Computed properties of Nb8Mn5Fe3 (Pm-3m)

Nb8Mn5Fe3 was modelled from NbMn (Pm-3m; itself a constructed crystal) by replacing 37.5% of the Mn by Fe in an ordered pattern.

How was it computed?
Our DFT code relaxed the cell in r2SCAN, with our DFT code's soft PAW datasets, plane waves to 500 eV, Gaussian smearing of 0.1 eV. That geometry also served for the hybrid HSE06 (our DFT code). A copy was also relaxed with PBEsol (our DFT code).

Computing times, on virtual CPUs of a shared AMD EPYC server
Method | k-points | One run
r2SCAN (our DFT code) | 5×5×5 | 89 s on 1 CPU
r2SCAN (GPAW) | 5×5×5 | not given
PBEsol (our DFT code) | 5×5×5 | 57 s on 1 CPU
mBEEF (VASP) | 5×5×5 | not given
HISS (our DFT code) | 5×5×5 | 86 s on 16 CPUs
HSE06 (our DFT code) | 5×5×5 | 88 s on 16 CPUs
PBEsol+DMFT (w2dynamics) | 6×6×6 | not given
One run is the wall time to compute the 16-atom cell from scratch, at fixed geometry with those k-points, plus any analysis of its bands, orbitals and charges, which differs between methods. DMFT's k-points and times are for primitive cells, which can have fewer atoms, and one run covers its bands and all the iterations of its loop.

r2SCAN tends to overstate a metal's moments. The formation energy's elemental references include antiferromagnetic fcc Mn. HSE06 tends to make a metal's bands too wide and its moments too large, so a GGA is often nearer to measurement. Bulk Nb8Mn5Fe3 was computed with parallel spins. At its relaxed geometry under PBEsol, one antiparallel start ends within 15 meV per magnetic atom, so the true order is left open. That test may not hold for r2SCAN, which finds much larger moments.

What does the calculation predict?
Property | r2SCAN | HSE06 | PBEsol
Formation energy (eV/atom) | 0.040 | n/a | −0.112
Spin moment per atom (μB) | 0.22 | 0.26 | 0.15
Volume per atom (Å³) | 14.33 | n/a | 13.88
Bulk modulus (GPa) | n/a | n/a | 230

It has no band gap in r2SCAN, and the states at the Fermi level are mainly Nb d, Mn d and Fe d. It has none in HISS or HSE06 either. Dynamical mean-field theory (PBEsol+DMFT in w2dynamics; U = 6.6 eV and J = 0.82 eV on Fe d; U = 6 eV and J = 0.76 eV on Mn d; U = 3 eV and J = 0.48 eV on Nb d) describes the paramagnet at 600 K. Such results depend on U and J. The paramagnet is a metal whose quasiparticles are damped, so its mass enhancement is rough. It has a mass enhancement of 1.8 and unscreened d moments of up to 0.9 μB.

What is known of its stability?
At 0 K, PBEsol finds no imaginary vibration at the zone centre. In r2SCAN it is unstable against its elements.

Where are the atoms?
data_Nb8Mn5Fe3
_symmetry_space_group_name_H-M 'Pm-3m'
_symmetry_Int_Tables_number 221
_cell_length_a 6.12
_cell_length_b 6.12
_cell_length_c 6.12
_cell_angle_alpha 90
_cell_angle_beta 90
_cell_angle_gamma 90
loop_
_atom_site_label
_atom_site_fract_x
_atom_site_fract_y
_atom_site_fract_z
Fe1 0 0 0.5
Mn1 0 0 0
Mn2 0 0.5 0.5
Mn3 0.5 0.5 0.5
Nb1 0.2504 0.2504 0.2504